Relaxed surfaces of Ti2Pd2In (P4/mbm)

Miller indices refer to the conventional cell with roughly a = 7.2 Å, c = 3.1 Å. A slab's termination, or an adsorbate's site, needn't be the most stable one. Unless it was free, the lattice is the bulk crystal's, which may come from another functional.

A (201) slab (8 In, 16 Pd and 16 Ti atoms), relaxed in RPBE:
40
Lattice="7.5035 0 0 0 9.8016 0 0 0 23.1897" pbc="T T F"
Pd 4.771 2.744 7.555
Pd 6.485 7.645 7.555
Ti 4.971 0.042 7.787
Ti 6.285 4.942 7.787
In 7.47 1.918 7.879
In 3.786 6.819 7.879
Pd 2.644 1.095 8.337
Pd 1.107 5.996 8.337
Ti 2.407 3.752 8.641
Ti 1.344 8.652 8.641
Pd 4.704 4.779 9.75
Pd 6.551 9.68 9.75
Ti 4.711 2.026 10.03
Ti 6.544 6.927 10.03
In 7.454 4 10.383
In 3.802 8.9 10.383
Ti 1.429 1.242 10.701
Ti 2.323 6.143 10.701
Pd 2.776 3.513 11.277
Pd 0.976 8.414 11.277
Pd 6.527 1.729 11.913
Pd 4.728 6.63 11.913
Ti 5.18 4.001 12.489
Ti 6.075 8.901 12.489
In 3.702 1.243 12.806
In 0.05 6.144 12.806
Ti 0.96 3.216 13.16
Ti 2.792 8.117 13.16
Pd 0.953 0.463 13.439
Pd 2.799 5.364 13.439
Ti 6.159 1.491 14.549
Ti 5.096 6.392 14.549
Pd 6.396 4.147 14.852
Pd 4.859 9.048 14.852
In 3.718 3.324 15.311
In 0.034 8.225 15.311
Ti 2.533 0.3 15.402
Ti 1.219 5.201 15.402
Pd 1.019 2.498 15.635
Pd 2.733 7.399 15.635

A (201) slab with C added as an adsorbate (1 C, 8 In, 16 Pd and 16 Ti atoms), relaxed in RPBE with the first 24 atoms held:
41
Lattice="7.5035 0 0 0 9.8016 0 0 0 23.1897" pbc="T T F"
Pd 4.771 2.744 6.305
Pd 6.485 7.645 6.305
Ti 4.971 0.042 6.537
Ti 6.285 4.942 6.537
In 7.47 1.918 6.629
In 3.786 6.819 6.629
Pd 2.644 1.095 7.087
Pd 1.107 5.996 7.087
Ti 2.407 3.752 7.391
Ti 1.344 8.652 7.391
Pd 4.704 4.779 8.5
Pd 6.551 9.68 8.5
Ti 4.711 2.026 8.78
Ti 6.544 6.927 8.78
In 7.454 4 9.133
In 3.802 8.9 9.133
Ti 1.429 1.242 9.451
Ti 2.323 6.143 9.451
Pd 2.776 3.513 10.027
Pd 0.976 8.414 10.027
Pd 6.527 1.729 10.663
Pd 4.728 6.63 10.663
Ti 5.18 4.001 11.239
Ti 6.075 8.901 11.239
In 0.032 6.139 11.544
In 3.689 1.268 11.559
Ti 0.953 3.222 11.926
Ti 2.781 8.126 11.922
Pd 0.982 0.477 12.18
Pd 2.78 5.36 12.156
Ti 5.026 6.429 13.271
Ti 6.158 1.625 13.365
Pd 6.402 4.274 13.617
Pd 4.883 9.009 13.649
C 4.29 1.269 13.984
In 0.022 8.231 14.017
Ti 1.256 5.27 14.159
Ti 2.527 0.445 14.253
In 3.727 3.538 14.262
Pd 0.979 2.596 14.426
Pd 2.691 7.464 14.379

A (201) slab with C added as an adsorbate (1 C, 8 In, 16 Pd and 16 Ti atoms), relaxed in RPBE with the first 24 atoms held:
41
Lattice="7.5035 0 0 0 9.8016 0 0 0 23.1897" pbc="T T F"
Pd 4.771 2.744 6.305
Pd 6.485 7.645 6.305
Ti 4.971 0.042 6.537
Ti 6.285 4.942 6.537
In 7.47 1.918 6.629
In 3.786 6.819 6.629
Pd 2.644 1.095 7.087
Pd 1.107 5.996 7.087
Ti 2.407 3.752 7.391
Ti 1.344 8.652 7.391
Pd 4.704 4.779 8.5
Pd 6.551 9.68 8.5
Ti 4.711 2.026 8.78
Ti 6.544 6.927 8.78
In 7.454 4 9.133
In 3.802 8.9 9.133
Ti 1.429 1.242 9.451
Ti 2.323 6.143 9.451
Pd 2.776 3.513 10.027
Pd 0.976 8.414 10.027
Pd 6.527 1.729 10.663
Pd 4.728 6.63 10.663
Ti 5.18 4.001 11.239
Ti 6.075 8.901 11.239
In 0.036 6.172 11.529
In 3.731 1.25 11.621
Ti 0.94 3.265 11.923
Ti 2.791 8.138 11.916
Pd 0.988 0.448 12.117
Pd 2.766 5.401 12.178
Ti 5.097 6.468 13.295
Ti 6.297 1.416 13.473
Pd 6.354 4.189 13.583
Pd 4.824 9.072 13.581
In 3.715 3.438 14.098
Ti 1.128 5.375 14.142
Ti 2.433 0.33 14.324
C 0.48 0.694 14.284
In 7.456 8.215 14.324
Pd 2.74 7.423 14.394
Pd 1.075 2.78 14.456
